Relaxed structures: Pa-3 ZnSe2(100) on Amm2 BaTiO3(100)

2 cells of ZnSe2(100) on 5 of BaTiO3(100), with [01-1] along [031]; the film is strained by +1.2% and +0.9% in the plane and −0.8% along its normal. The learned potential PET-MAD placed the film on the substrate, for up to three pairs of terminations. DFT then relaxed up to 6 Å on each side of the interface, with the rest of the substrate held and the rest of the film rigid, and the same atoms of each slab alone.

The interface (25 Ba, 75 O, 64 Se, 25 Ti and 32 Zn atoms), relaxed in r2SCAN+rVV10:
221
Lattice="-8.0162 4.0134 0 -4.0345 -8.0268 0 0 0 57.6" pbc="T T F"
O -7.891 -5.929 6.733
O -3.878 -5.929 6.733
O -9.95 -3.867 6.734
O -5.936 -3.867 6.734
O -7.881 -1.916 6.733
O -3.867 -1.916 6.733
O -9.939 0.146 6.734
O -5.926 0.146 6.734
O -1.912 0.146 6.734
O -7.87 2.098 6.733
Ti -6.092 -6.077 6.854
Ti -10.095 -2.063 6.854
Ti -6.081 -2.063 6.854
Ti -2.068 -2.063 6.854
Ti -6.071 1.95 6.854
O -5.973 -5.959 8.733
Ba -12.043 -4.007 8.651
Ba -8.029 -4.007 8.651
Ba -4.016 -4.007 8.651
O -9.976 -1.945 8.733
O -5.963 -1.945 8.733
O -1.949 -1.945 8.733
Ba -8.018 0.006 8.651
Ba -4.005 0.006 8.651
O -5.952 2.068 8.733
Ti -6.096 -6.079 10.735
O -7.94 -5.962 10.719
O -3.927 -5.962 10.719
O -9.984 -3.913 10.72
O -5.971 -3.913 10.72
Ti -10.099 -2.066 10.735
Ti -6.086 -2.066 10.735
Ti -2.073 -2.066 10.735
O -7.93 -1.949 10.719
O -3.916 -1.949 10.719
O -9.974 0.1 10.72
O -5.96 0.1 10.72
O -1.947 0.1 10.72
Ti -6.075 1.947 10.735
O -7.919 2.064 10.719
O -5.981 -5.965 12.7
Ba -12.045 -4.008 12.7
Ba -8.032 -4.008 12.7
Ba -4.019 -4.008 12.7
O -9.984 -1.952 12.7
O -5.97 -1.952 12.7
O -1.957 -1.952 12.7
Ba -8.022 0.005 12.7
Ba -4.008 0.005 12.7
O -5.96 2.062 12.7
Ti -6.077 -6.061 14.686
O -7.961 -5.971 14.686
O -3.948 -5.971 14.686
O -9.995 -3.932 14.686
O -5.982 -3.932 14.686
Ti -10.08 -2.048 14.686
O -7.951 -1.958 14.686
Ti -6.067 -2.048 14.686
O -3.937 -1.958 14.686
Ti -2.054 -2.048 14.686
O -9.985 0.081 14.686
O -5.971 0.081 14.686
O -1.958 0.081 14.686
Ti -6.056 1.965 14.686
O -7.94 2.055 14.686
O -5.981 -5.965 16.672
Ba -12.045 -4.008 16.672
Ba -8.032 -4.008 16.672
Ba -4.019 -4.008 16.672
O -9.984 -1.952 16.672
O -5.97 -1.952 16.672
O -1.957 -1.952 16.672
Ba -8.022 0.005 16.672
Ba -4.008 0.005 16.672
O -5.96 2.062 16.672
Ti -6.077 -6.061 18.658
O -7.961 -5.971 18.658
O -3.948 -5.971 18.658
O -9.995 -3.932 18.658
O -5.982 -3.932 18.658
Ti -10.08 -2.048 18.658
O -7.951 -1.958 18.658
Ti -6.067 -2.048 18.658
O -3.937 -1.958 18.658
Ti -2.054 -2.048 18.658
O -9.985 0.081 18.658
O -5.971 0.081 18.658
O -1.958 0.081 18.658
Ti -6.056 1.965 18.658
O -7.94 2.055 18.658
O -5.984 -5.968 20.627
Ba -12.044 -4.006 20.624
Ba -8.03 -4.004 20.624
Ba -4.017 -4.004 20.624
O -9.988 -1.951 20.616
O -5.973 -1.954 20.625
O -1.961 -1.949 20.626
Ba -8.021 0.009 20.624
Ba -4.006 0.011 20.625
O -5.961 2.061 20.618
O -7.969 -5.974 22.646
O -3.975 -5.976 22.644
O -10.007 -3.945 22.642
O -9.991 0.072 22.644
O -5.985 0.069 22.644
Ti -6.056 -6.044 22.679
O -5.987 -3.941 22.66
Ti -10.077 -2.036 22.673
O -7.969 -1.967 22.652
Ti -6.05 -2.027 22.677
O -3.955 -1.957 22.655
Ti -2.039 -2.028 22.679
O -1.962 0.069 22.667
Ti -6.039 1.984 22.674
O -7.958 2.058 22.658
Ba -8.031 -4 24.527
Ba -4.012 -3.999 24.535
O -10.016 -1.954 24.543
Ba -8.031 -0.008 24.517
Ba -4.019 0.015 24.539
O -5.935 2.074 24.545
O -5.984 -5.96 24.579
O -1.962 -1.965 24.572
O -5.98 -1.935 24.567
Ba -8.005 3.999 24.552
Se -5.667 -4.486 27.549
Se -8.288 -1.969 27.605
Se -2.36 -0.082 27.616
Se -7.633 1.597 27.632
Zn -4.555 -6.621 28.551
Zn -8.011 -4.439 28.574
Zn -1.954 -2.455 28.575
Zn -6.422 -0.591 28.591
Se -10.125 -1.041 28.837
Se -10.81 -4.57 28.857
Se -4.794 -2.67 28.887
Se -4.128 0.937 28.884
Se -5.184 -6.018 30.857
Se -7.815 -3.549 30.855
Se -1.791 -1.542 30.867
Se -7.16 0.022 30.862
Zn -5.207 -3.382 31.39
Zn -9.352 -1.4 31.374
Zn -3.333 0.582 31.419
Zn -7.212 2.655 31.412
Se -8.73 -5.313 32.149
Se -11.403 -2.861 32.143
Se -2.695 -3.312 32.158
Se -5.385 -0.864 32.16
Se -5.705 -4.294 33.905
Se -8.411 -1.859 33.907
Se -2.386 0.148 33.907
Se -7.696 1.726 33.905
Zn -4.273 -6.438 34.586
Zn -8.281 -4.432 34.585
Zn -2.255 -2.426 34.585
Zn -6.264 -0.418 34.586
Se -10.855 -4.568 35.265
Se -4.83 -2.561 35.265
Se -10.145 -0.985 35.266
Se -4.12 1.021 35.266
Se -5.14 -5.999 37.021
Se -7.843 -3.564 37.019
Se -1.818 -1.558 37.019
Se -7.131 0.021 37.021
Zn -5.269 -3.425 37.7
Zn -9.276 -1.421 37.7
Zn -3.251 0.585 37.7
Zn -7.26 2.595 37.7
Se -8.718 -5.298 38.379
Se -2.693 -3.291 38.379
Se -11.424 -2.859 38.38
Se -5.398 -0.853 38.38
Se -5.705 -4.294 40.133
Se -8.411 -1.859 40.135
Se -2.386 0.148 40.135
Se -7.696 1.726 40.133
Zn -4.273 -6.438 40.815
Zn -8.281 -4.432 40.813
Zn -2.255 -2.426 40.813
Zn -6.264 -0.418 40.815
Se -10.855 -4.568 41.493
Se -4.83 -2.561 41.493
Se -10.145 -0.985 41.494
Se -4.12 1.021 41.494
Se -5.14 -5.999 43.249
Se -7.843 -3.564 43.248
Se -1.818 -1.558 43.248
Se -7.131 0.021 43.249
Zn -5.269 -3.425 43.928
Zn -9.276 -1.421 43.928
Zn -3.251 0.585 43.928
Zn -7.26 2.595 43.928
Se -8.718 -5.298 44.607
Se -2.693 -3.291 44.607
Se -11.424 -2.859 44.608
Se -5.398 -0.853 44.608
Se -5.713 -4.304 46.336
Se -8.399 -1.862 46.339
Se -2.374 0.144 46.339
Se -7.704 1.716 46.336
Zn -4.351 -6.427 47.107
Zn -8.232 -4.381 47.11
Zn -2.207 -2.374 47.11
Zn -6.342 -0.407 47.107
Se -10.844 -4.545 47.626
Se -4.818 -2.538 47.626
Se -10.171 -0.978 47.625
Se -4.146 1.029 47.625
Se -5.128 -6.08 49.606
Se -7.807 -3.631 49.609
Se -1.782 -1.624 49.609
Se -7.119 -0.06 49.606
Zn -5.027 -3.413 49.923
Zn -9.483 -1.546 49.926
Zn -3.457 0.461 49.926
Zn -7.018 2.607 49.923
Se -8.693 -5.443 50.884
Se -2.667 -3.436 50.884
Se -11.351 -2.991 50.878
Se -5.326 -0.985 50.878

The strained slab of Pa-3 ZnSe2(100) alone (64 Se and 32 Zn atoms), relaxed in r2SCAN+rVV10:
96
Lattice="-8.0162 4.0134 0 -4.0345 -8.0268 0 0 0 38.4" pbc="T T F"
Se -5.649 -4.443 7.536
Se -8.385 -2.012 7.537
Se -2.359 -0.005 7.537
Se -7.64 1.577 7.536
Zn -4.54 -6.617 8.521
Zn -7.983 -4.422 8.518
Zn -1.958 -2.415 8.518
Zn -6.53 -0.597 8.521
Se -4.814 -2.617 8.832
Se -10.144 -1.049 8.834
Se -4.119 0.958 8.834
Se -6.805 3.403 8.832
Se -5.184 -6.01 10.817
Se -7.825 -3.55 10.815
Se -1.799 -1.543 10.815
Se -7.175 0.01 10.817
Zn -5.221 -3.375 11.333
Zn -9.362 -1.414 11.334
Zn -3.336 0.592 11.334
Zn -7.212 2.645 11.333
Se -8.739 -5.316 12.099
Se -2.713 -3.309 12.099
Se -11.411 -2.865 12.099
Se -5.386 -0.858 12.099
Se -5.712 -4.297 13.846
Se -8.419 -1.862 13.848
Se -2.394 0.145 13.848
Se -7.703 1.724 13.846
Zn -4.281 -6.441 14.527
Zn -8.288 -4.435 14.526
Zn -2.263 -2.429 14.526
Zn -6.272 -0.42 14.527
Se -10.863 -4.571 15.206
Se -4.837 -2.564 15.206
Se -10.153 -0.988 15.207
Se -4.128 1.018 15.207
Se -5.148 -6.002 16.962
Se -7.851 -3.567 16.96
Se -1.825 -1.561 16.96
Se -7.139 0.018 16.962
Zn -5.277 -3.428 17.641
Zn -9.284 -1.424 17.641
Zn -3.259 0.583 17.641
Zn -7.268 2.592 17.641
Se -8.726 -5.301 18.32
Se -2.7 -3.294 18.32
Se -11.431 -2.862 18.321
Se -5.406 -0.856 18.321
Se -5.712 -4.297 20.074
Se -8.419 -1.862 20.076
Se -2.394 0.145 20.076
Se -7.703 1.724 20.074
Zn -4.281 -6.441 20.756
Zn -8.288 -4.435 20.754
Zn -2.263 -2.429 20.754
Zn -6.272 -0.42 20.756
Se -10.863 -4.571 21.434
Se -4.837 -2.564 21.434
Se -10.153 -0.988 21.435
Se -4.128 1.018 21.435
Se -5.148 -6.002 23.19
Se -7.851 -3.567 23.189
Se -1.825 -1.561 23.189
Se -7.139 0.018 23.19
Zn -5.277 -3.428 23.869
Zn -9.284 -1.424 23.869
Zn -3.259 0.583 23.869
Zn -7.268 2.592 23.869
Se -8.726 -5.301 24.548
Se -2.7 -3.294 24.548
Se -11.431 -2.862 24.549
Se -5.406 -0.856 24.549
Se -5.721 -4.307 26.277
Se -8.407 -1.865 26.28
Se -2.382 0.141 26.28
Se -7.711 1.713 26.277
Zn -4.359 -6.43 27.048
Zn -6.35 -0.41 27.048
Zn -8.24 -4.384 27.051
Zn -2.215 -2.377 27.051
Se -10.851 -4.548 27.567
Se -4.826 -2.541 27.567
Se -10.179 -0.981 27.566
Se -4.154 1.026 27.566
Se -5.135 -6.083 29.547
Se -7.126 -0.063 29.547
Se -7.815 -3.634 29.55
Se -1.789 -1.627 29.55
Zn -5.035 -3.416 29.863
Zn -9.49 -1.549 29.867
Zn -3.465 0.458 29.867
Zn -7.025 2.604 29.863
Se -8.7 -5.446 30.825
Se -2.675 -3.439 30.825
Se -11.359 -2.994 30.819
Se -5.334 -0.988 30.819

The interface (25 Ba, 75 O, 64 Se, 25 Ti and 32 Zn atoms), relaxed in r2SCAN+rVV10:
221
Lattice="-8.0162 4.0134 0 -4.0345 -8.0268 0 0 0 57.6" pbc="T T F"
O -5.98 -5.962 6.96
Ba -8.033 -4.016 7.007
Ba -4.02 -4.016 7.007
O -9.983 -1.949 6.96
O -5.97 -1.949 6.96
O -1.956 -1.949 6.96
Ba -8.022 -0.002 7.007
Ba -4.009 -0.002 7.007
O -5.959 2.065 6.96
Ba -8.012 4.011 7.007
Ti -6.064 -6.054 8.852
O -7.977 -5.98 8.867
O -3.964 -5.98 8.867
O -10.003 -3.945 8.867
O -5.99 -3.945 8.867
Ti -10.067 -2.04 8.852
O -7.966 -1.967 8.867
Ti -6.053 -2.04 8.852
O -3.953 -1.967 8.867
Ti -2.04 -2.04 8.852
O -9.992 0.068 8.867
O -5.979 0.068 8.867
O -1.966 0.068 8.867
O -7.956 2.046 8.867
Ti -6.043 1.973 8.852
O -5.981 -5.965 10.895
Ba -12.045 -4.01 10.903
Ba -8.031 -4.01 10.903
Ba -4.018 -4.01 10.903
O -9.984 -1.951 10.895
O -5.971 -1.951 10.895
O -1.958 -1.951 10.895
Ba -8.021 0.003 10.903
Ba -4.007 0.003 10.903
O -5.96 2.062 10.895
Ti -6.077 -6.061 12.865
O -7.961 -5.971 12.865
O -3.948 -5.971 12.865
O -9.995 -3.932 12.865
O -5.982 -3.932 12.865
Ti -10.08 -2.048 12.865
O -7.951 -1.958 12.865
Ti -6.067 -2.048 12.865
O -3.937 -1.958 12.865
Ti -2.054 -2.048 12.865
O -9.985 0.081 12.865
O -5.971 0.081 12.865
O -1.958 0.081 12.865
Ti -6.056 1.965 12.865
O -7.94 2.055 12.865
O -5.981 -5.965 14.851
Ba -12.045 -4.008 14.851
Ba -8.032 -4.008 14.851
Ba -4.019 -4.008 14.851
O -9.984 -1.952 14.851
O -5.97 -1.952 14.851
O -1.957 -1.952 14.851
Ba -8.022 0.005 14.851
Ba -4.008 0.005 14.851
O -5.96 2.062 14.851
Ti -6.077 -6.061 16.837
O -7.961 -5.971 16.837
O -3.948 -5.971 16.837
O -9.995 -3.932 16.837
O -5.982 -3.932 16.837
Ti -10.08 -2.048 16.837
O -7.951 -1.958 16.837
Ti -6.067 -2.048 16.837
O -3.937 -1.958 16.837
Ti -2.054 -2.048 16.837
O -9.985 0.081 16.837
O -5.971 0.081 16.837
O -1.958 0.081 16.837
Ti -6.056 1.965 16.837
O -7.94 2.055 16.837
O -5.981 -5.965 18.822
Ba -12.045 -4.008 18.822
Ba -8.032 -4.008 18.822
Ba -4.019 -4.008 18.822
O -9.984 -1.952 18.822
O -5.97 -1.952 18.822
O -1.957 -1.952 18.822
Ba -8.022 0.005 18.822
Ba -4.008 0.005 18.822
O -5.96 2.062 18.822
Ti -6.089 -6.077 20.805
O -7.945 -5.964 20.805
O -3.931 -5.967 20.808
O -9.987 -3.917 20.81
O -5.974 -3.916 20.801
Ti -10.095 -2.067 20.788
Ti -6.089 -2.064 20.779
Ti -2.074 -2.068 20.811
O -7.941 -1.952 20.797
O -3.925 -1.951 20.809
O -9.979 0.093 20.806
O -5.967 0.095 20.799
O -1.95 0.096 20.808
Ti -6.073 1.947 20.783
O -7.922 2.061 20.808
O -5.976 -5.952 22.806
O -1.951 -1.956 22.806
O -9.967 -1.934 22.8
O -5.988 -1.942 22.773
Ba -3.989 0.013 22.849
O -5.94 2.061 22.788
Ba -8.011 -4.016 22.871
Ba -4.022 -4.025 22.876
Ba -8.04 0.024 22.881
Ba -0.009 -0.007 22.879
Ti -6.067 -2.033 24.629
Ti -6.089 -6.095 24.735
O -9.971 -3.915 24.717
Ti -10.086 -2.103 24.664
Ti -2.134 -2.08 24.735
O -3.943 -1.937 24.721
O -5.893 0.124 24.732
Ti -6.058 1.946 24.651
O -3.866 -5.955 24.778
O -7.9 -5.933 24.844
O -5.95 -3.831 24.784
O -7.907 -1.897 24.79
O -1.932 0.131 24.786
O -7.857 2.085 24.795
O -1.953 -3.869 24.858
Se -8.439 -3.171 27.326
Se -7.588 0.406 27.344
Se -2.327 -1.292 27.38
Se -5.861 -5.678 27.458
Zn -6.1 -3.189 28.318
Zn -9.437 -0.965 28.305
Zn -3.694 0.893 28.311
Zn -7.986 2.769 28.294
Se -3.978 -6.647 28.565
Se -3.215 -3.131 28.612
Se -9.323 -4.961 28.668
Se -5.862 -0.582 28.657
Se -6.252 -4.112 30.605
Se -8.882 -1.655 30.611
Se -2.866 0.328 30.593
Se -8.234 1.893 30.607
Zn -4.706 -6.273 31.078
Zn -2.814 -2.311 31.125
Zn -8.871 -4.279 31.163
Zn -6.709 -0.231 31.201
Se -2.662 -4.815 31.894
Se -5.331 -2.362 31.904
Se -4.635 1.214 31.896
Se -7.354 3.662 31.911
Se -5.662 -5.824 33.656
Se -8.368 -3.389 33.654
Se -2.343 -1.383 33.654
Se -7.652 0.196 33.656
Zn -5.792 -3.251 34.335
Zn -9.8 -1.245 34.336
Zn -3.775 0.761 34.336
Zn -7.783 2.769 34.335
Se -3.928 -6.698 35.015
Se -9.243 -5.122 35.015
Se -3.218 -3.115 35.015
Se -5.918 -0.678 35.015
Se -6.23 -4.119 36.769
Se -8.933 -1.684 36.77
Se -2.907 0.323 36.77
Se -8.221 1.901 36.769
Zn -4.797 -6.262 37.45
Zn -8.804 -4.258 37.449
Zn -2.779 -2.251 37.449
Zn -6.788 -0.242 37.45
Se -2.649 -4.824 38.129
Se -5.355 -2.385 38.129
Se -4.64 1.197 38.129
Se -7.346 3.635 38.129
Se -5.662 -5.824 39.885
Se -8.368 -3.389 39.882
Se -2.343 -1.383 39.882
Se -7.652 0.196 39.885
Zn -5.792 -3.251 40.563
Zn -9.8 -1.245 40.564
Zn -3.775 0.761 40.564
Zn -7.783 2.769 40.563
Se -3.928 -6.698 41.243
Se -9.243 -5.122 41.243
Se -3.218 -3.115 41.243
Se -5.918 -0.678 41.243
Se -6.23 -4.119 42.997
Se -8.933 -1.684 42.998
Se -2.907 0.323 42.998
Se -8.221 1.901 42.997
Zn -4.797 -6.262 43.678
Zn -8.804 -4.258 43.678
Zn -2.779 -2.251 43.678
Zn -6.788 -0.242 43.678
Se -2.649 -4.824 44.358
Se -5.355 -2.385 44.357
Se -4.64 1.197 44.358
Se -7.346 3.635 44.357
Se -5.674 -5.821 46.088
Se -8.36 -3.379 46.086
Se -2.335 -1.372 46.086
Se -7.665 0.2 46.088
Zn -5.841 -3.302 46.86
Zn -9.722 -1.256 46.857
Zn -3.696 0.751 46.857
Zn -7.832 2.718 46.86
Se -3.902 -6.705 47.374
Se -9.255 -5.145 47.376
Se -3.229 -3.138 47.376
Se -5.892 -0.685 47.374
Se -6.266 -4.052 49.359
Se -8.945 -1.603 49.355
Se -2.92 0.404 49.355
Se -8.257 1.968 49.359
Zn -4.59 -6.137 49.676
Zn -9.046 -4.27 49.672
Zn -3.021 -2.264 49.672
Zn -6.581 -0.117 49.676
Se -2.722 -4.691 50.627
Se -11.406 -4.247 50.633
Se -5.38 -2.24 50.633
Se -4.712 1.329 50.627
